Relaxed structures from a DFT study of the aqueous oxidation of the Si-Si bond of Si(SiH3)3-SiH3 (a cluster model of silicon) by HO2⁻; 3 further explicit waters, multistep oxidation

They can include metastable forms and fragments. Learned potentials proposed many of the starting structures.

The reactants' complex (19 H, 5 O and 5 Si atoms, charge -1, singlet), relaxed in B3LYP-D4 in a continuum of water:
29
pbc="F F F"
Si -0.035 1.387 -2.066
Si 0.387 -0.807 -1.371
Si 0.628 -2.17 -3.266
Si -1.428 -1.65 -0.16
Si 2.352 -0.917 -0.107
O 1.292 2.335 1.196
O 0.376 1.219 0.956
O 0.384 -0.007 3.236
O -1.932 2.328 1.292
O -2.255 0.829 3.63
H -1.33 1.902 -1.555
H 1.06 2.313 -1.675
H -0.116 1.437 -3.556
H 0.879 -3.589 -2.889
H -0.593 -2.138 -4.118
H 1.773 -1.717 -4.103
H -2.633 -1.727 -1.031
H -1.128 -3.028 0.32
H -1.76 -0.812 1.017
H 3.067 0.384 -0.085
H 2.103 -1.372 1.284
H 3.287 -1.909 -0.718
H 1.771 2.397 0.352
H 0.565 -0.943 3.064
H 0.419 0.442 2.318
H -1.023 1.892 1.113
H -2.473 2.104 0.521
H -2.282 1.378 2.812
H -1.353 0.437 3.591

The products' complex (19 H, 5 O and 5 Si atoms, charge -1, singlet), relaxed in B3LYP-D4 in a continuum of water:
29
pbc="F F F"
Si -1.222 2.826 -0.469
Si -1.272 0.517 0.014
Si -3.039 0.161 1.535
Si -1.876 -0.563 -1.997
Si 2.549 -0.37 -2.038
O 2.603 -2.672 1.285
O 0.148 -0.025 0.592
O 2.1 1.711 1.143
O 0.422 -1.566 2.711
O 1.664 -1.283 -0.994
H -0.933 3.643 0.744
H -2.533 3.28 -1.014
H -0.177 3.15 -1.48
H -3.209 -1.287 1.845
H -4.33 0.659 0.981
H -2.802 0.864 2.827
H -0.909 -0.282 -3.094
H -3.219 -0.109 -2.457
H -1.936 -2.042 -1.826
H 3.842 0.054 -1.437
H 2.841 -1.191 -3.24
H 1.801 0.848 -2.443
H 0.255 -0.97 1.92
H 1.368 1.058 0.959
H 2.889 1.164 1.266
H -0.322 -2.186 2.717
H 1.877 -2.362 1.87
H 1.034 -0.777 -0.348
H 2.388 -2.248 0.427

An intermediate (19 H, 5 O and 5 Si atoms, charge -1, singlet), relaxed in B3LYP-D4 in a continuum of water:
29
pbc="F F F"
Si -0.114 1.628 -2.278
Si 0.098 -0.598 -1.586
Si 1.168 -1.758 -3.319
Si -2.062 -1.5 -1.505
Si 1.152 -1.099 0.462
O 1.402 1.771 0.55
O 0.714 0.681 1.213
O 1.246 0.954 3.833
O -1.87 1.401 1.493
O -1.522 1.299 4.28
H -0.87 1.672 -3.564
H -0.861 2.468 -1.308
H 1.207 2.259 -2.539
H 1.051 -3.232 -3.139
H 0.589 -1.426 -4.651
H 2.62 -1.429 -3.372
H -2.758 -1.43 -2.82
H -2.02 -2.931 -1.095
H -2.911 -0.779 -0.514
H 2.587 -0.689 0.608
H 0.318 -1.502 1.642
H 1.467 -2.55 0.016
H 2.34 1.518 0.638
H 1.093 0.825 2.855
H 1.594 0.105 4.144
H -0.929 1.128 1.318
H -2.41 0.723 1.06
H -1.768 1.323 3.329
H -0.549 1.166 4.249

An intermediate (19 H, 5 O and 5 Si atoms, charge -1, singlet), relaxed in B3LYP-D4 in a continuum of water:
29
pbc="F F F"
Si 3.004 -1.362 1.714
Si 1.543 -0.319 0.195
Si -0.196 -1.864 0.535
Si 2.416 -1.391 -1.706
Si -0.982 1.171 -2.791
O -1.79 1.503 -1.343
O -1.581 2.908 -1.026
O -0.027 2.556 1.05
O -1.769 1.246 2.74
O -3.383 0.45 0.664
H 4.397 -0.815 1.64
H 3.181 -2.847 1.602
H 2.587 -1.141 3.137
H -0.841 -1.695 1.877
H -1.316 -1.704 -0.445
H 0.151 -3.322 0.468
H 3.73 -0.811 -2.132
H 1.534 -1.252 -2.907
H 2.675 -2.864 -1.598
H -1.575 1.984 -3.878
H 0.457 1.472 -2.652
H -1.245 -0.27 -2.983
H -0.973 2.828 -0.216
H 0.557 1.812 0.75
H -0.621 2.125 1.715
H -2.376 0.904 2.036
H -1.312 0.457 3.071
H -2.845 0.757 -0.1
H -3.397 -0.515 0.581
